Relaxed surfaces of HfNbGaC (P63mc)

Miller indices refer to the conventional cell with roughly a = 3.2 Å, c = 13.7 Å. A slab's termination, or an adsorbate's site, needn't be the most stable one. Unless it was free, the lattice is the bulk crystal's, which may come from another functional.

A (0001) slab (2 C, 2 Ga, 2 Hf and 2 Nb atoms), relaxed in r2SCAN with the first 4 atoms held:
8
Lattice="3.1891 0 0 -1.5945 2.7618 0 0 0 26.5675" pbc="T T F"
Ga 0 1.841 6.247
Nb 1.595 0.921 8.397
C 0 0 9.629
Hf 0 1.841 10.906
Ga 1.595 0.921 13.15
Nb 0 1.841 15.308
C 0 0 16.521
Hf 1.595 0.921 17.792

A (0001) slab with CO added as an adsorbate (9 C, 8 Ga, 8 Hf, 8 Nb and 1 O atoms), relaxed in r2SCAN with the first 16 atoms held:
34
Lattice="6.3781 0 0 -3.1891 5.5236 0 0 0 26.5675" pbc="T T F"
Ga 0 1.841 6.247
Ga 3.189 1.841 6.247
Ga -1.595 4.603 6.247
Ga 1.595 4.603 6.247
Nb 1.595 0.921 8.397
Nb 4.784 0.921 8.397
Nb 0 3.682 8.397
Nb 3.189 3.682 8.397
C 0 0 9.629
C 3.189 0 9.629
C -1.595 2.762 9.629
C 1.595 2.762 9.629
Hf 0 1.841 10.906
Hf 3.189 1.841 10.906
Hf -1.595 4.603 10.906
Hf 1.595 4.603 10.906
Ga 1.595 0.925 13.154
Ga 4.784 0.93 13.16
Ga 0.018 3.671 13.161
Ga 3.171 3.671 13.161
Nb 0.022 1.828 15.321
Nb 3.168 1.828 15.321
Nb -1.594 4.59 15.287
Nb 1.595 4.602 15.328
C 1.595 2.754 16.519
C 4.784 2.756 16.511
C 0.01 5.521 16.537
C 3.18 5.521 16.537
Hf 4.784 0.981 17.822
Hf -0.005 3.689 17.829
Hf 3.195 3.689 17.829
Hf 1.595 0.795 17.889
C -1.594 4.605 19.12
O -1.594 3.274 19.408

A (0001) slab with CO added as an adsorbate (9 C, 8 Ga, 8 Hf, 8 Nb and 1 O atoms), relaxed in r2SCAN with the first 16 atoms held:
34
Lattice="6.3781 0 0 -3.1891 5.5236 0 0 0 26.5675" pbc="T T F"
Ga 0 1.841 6.247
Ga 3.189 1.841 6.247
Ga -1.595 4.603 6.247
Ga 1.595 4.603 6.247
Nb 1.595 0.921 8.397
Nb 4.784 0.921 8.397
Nb 0 3.682 8.397
Nb 3.189 3.682 8.397
C 0 0 9.629
C 3.189 0 9.629
C -1.595 2.762 9.629
C 1.595 2.762 9.629
Hf 0 1.841 10.906
Hf 3.189 1.841 10.906
Hf -1.595 4.603 10.906
Hf 1.595 4.603 10.906
Ga 3.189 3.684 13.14
Ga 1.568 0.927 13.163
Ga 4.81 0.927 13.163
Ga 0 3.671 13.157
Nb 3.189 1.841 15.309
Nb -1.613 4.583 15.318
Nb 1.613 4.583 15.318
Nb 0 1.849 15.364
C 3.189 0.013 16.414
C 3.189 5.471 16.541
C -1.605 2.779 16.557
C 1.605 2.779 16.557
Hf 1.568 0.914 17.802
Hf 4.81 0.914 17.802
Hf 3.189 3.601 17.815
Hf 0 3.837 17.913
C 3.189 0.072 19.142
O 3.19 1.486 19.193
